Relaxed structures: Cu3SbSe4

One point defect at a time was put into Cu3SbSe4: Cu vacancy; Sb-on-Se antisite; Sb vacancy. The perfect cell has 32 atoms. Its lattice was held, and the atoms relaxed.

Cu3SbSe4 (P-43m), relaxed in r2SCAN+rVV10:
{"group": "P-43m", "cell": {"a": 5.63}, "sites": [["Cu", "3c", 0, 0.5, 0.5], ["Sb", "1a", 0, 0, 0], ["Se", "4e", 0.2672, 0.2672, 0.2672]]}

A neutral Cu vacancy in Cu3SbSe4 (P-43m), 32-atom cell, relaxed in r2SCAN:
{"group": "I-42m", "cell": {"a": 11.317, "c": 11.317}, "sites": [["Cu", "2a", 0, 0, 0], ["Cu", "4c", 0, 0.5, 0], ["Cu", "16j", 0.0051, 0.2486, 0.2527], ["Sb", "8i", 0.2496, 0.7504, 0.5038], ["Se", "8i", 0.1159, 0.1159, 0.8641], ["Se", "8i", 0.1161, 0.1161, 0.3738], ["Se", "16j", 0.1169, 0.3821, 0.6329]]}

A neutral Cu vacancy in Cu3SbSe4 (P-43m), 32-atom cell, relaxed in PBEsol:
{"group": "I-42m", "cell": {"a": 11.23, "c": 11.23}, "sites": [["Cu", "2a", 0, 0, 0], ["Cu", "4c", 0, 0.5, 0], ["Cu", "16j", 0.0056, 0.248, 0.2532], ["Sb", "8i", 0.249, 0.249, 0.4959], ["Se", "8i", 0.1121, 0.1121, 0.3742], ["Se", "8i", 0.1145, 0.1145, 0.8625], ["Se", "16j", 0.1155, 0.3833, 0.6347]]}

A neutral Cu vacancy in Cu3SbSe4 (P-43m), 32-atom cell, relaxed in r2SCAN+rVV10:
{"group": "I-42m", "cell": {"a": 11.26, "c": 11.26}, "sites": [["Cu", "2a", 0, 0, 0], ["Cu", "4c", 0, 0.5, 0], ["Cu", "16j", 0.0054, 0.248, 0.2533], ["Sb", "8i", 0.2492, 0.2492, 0.4961], ["Se", "8i", 0.1141, 0.1141, 0.3756], ["Se", "8i", 0.1158, 0.1158, 0.8639], ["Se", "16j", 0.117, 0.3822, 0.6333]]}

A neutral Sb-on-Se antisite in Cu3SbSe4 (P-43m), 32-atom cell, relaxed in r2SCAN:
{"group": "R3m", "cell": {"a": 16.005, "c": 9.801}, "sites": [["Cu", "9b", 0.0823, 0.1647, 0.6634], ["Cu", "9b", 0.1787, 0.0893, 0.335], ["Cu", "18c", 0.0004, 0.2483, 0.9969], ["Sb", "3a", 0, 0, 0.0046], ["Sb", "3a", 0, 0, 0.2893], ["Sb", "9b", 0.0014, 0.5007, 0.0055], ["Se", "9b", 0.001, 0.5005, 0.2722], ["Se", "9b", 0.0875, 0.1749, 0.9074], ["Se", "9b", 0.1589, 0.0794, 0.5766], ["Se", "18c", 0.0863, 0.4088, 0.9074]]}

A neutral Sb-on-Se antisite in Cu3SbSe4 (P-43m), 32-atom cell, relaxed in PBEsol:
{"group": "R3m", "cell": {"a": 15.882, "c": 9.726}, "sites": [["Cu", "9b", 0.0823, 0.1647, 0.6631], ["Cu", "9b", 0.1803, 0.0901, 0.3354], ["Cu", "18c", 0.0008, 0.2485, 0.9957], ["Sb", "3a", 0, 0, 0.0072], ["Sb", "3a", 0, 0, 0.2952], ["Sb", "9b", 0.0012, 0.5006, 0.0066], ["Se", "9b", 0.001, 0.5005, 0.2762], ["Se", "9b", 0.088, 0.1761, 0.9064], ["Se", "9b", 0.1568, 0.0784, 0.5756], ["Se", "18c", 0.0869, 0.4083, 0.9055]]}

A neutral Sb-on-Se antisite in Cu3SbSe4 (P-43m), 32-atom cell, relaxed in r2SCAN+rVV10:
{"group": "R3m", "cell": {"a": 15.924, "c": 9.751}, "sites": [["Cu", "9b", 0.0823, 0.1646, 0.6632], ["Cu", "9b", 0.1792, 0.0896, 0.3351], ["Cu", "18c", 0.0005, 0.2483, 0.9966], ["Sb", "3a", 0, 0, 0.0053], ["Sb", "3a", 0, 0, 0.2906], ["Sb", "9b", 0.0014, 0.5007, 0.006], ["Se", "9b", 0.0011, 0.5006, 0.2728], ["Se", "9b", 0.0875, 0.175, 0.9071], ["Se", "9b", 0.1588, 0.0794, 0.5767], ["Se", "18c", 0.0863, 0.4088, 0.907]]}

A neutral Sb vacancy in Cu3SbSe4 (P-43m), 32-atom cell, relaxed in r2SCAN:
{"group": "I-43m", "cell": {"a": 11.317}, "sites": [["Cu", "24g", 0.0041, 0.2451, 0.2451], ["Sb", "6b", 0, 0, 0.5], ["Se", "8c", 0.1303, 0.1303, 0.1303], ["Se", "24g", 0.1326, 0.3654, 0.3654]]}

A neutral Sb vacancy in Cu3SbSe4 (P-43m), 32-atom cell, relaxed in PBEsol:
{"group": "I-43m", "cell": {"a": 11.23}, "sites": [["Cu", "24g", 0.003, 0.2451, 0.2451], ["Sb", "6b", 0, 0, 0.5], ["Se", "8c", 0.1294, 0.1294, 0.1294], ["Se", "24g", 0.1339, 0.3635, 0.3635]]}

A neutral Sb vacancy in Cu3SbSe4 (P-43m), 32-atom cell, relaxed in r2SCAN+rVV10:
{"group": "I-43m", "cell": {"a": 11.26}, "sites": [["Cu", "24g", 0.0037, 0.2443, 0.2443], ["Sb", "6b", 0, 0, 0.5], ["Se", "8c", 0.1276, 0.1276, 0.1276], ["Se", "24g", 0.1326, 0.3646, 0.3646]]}
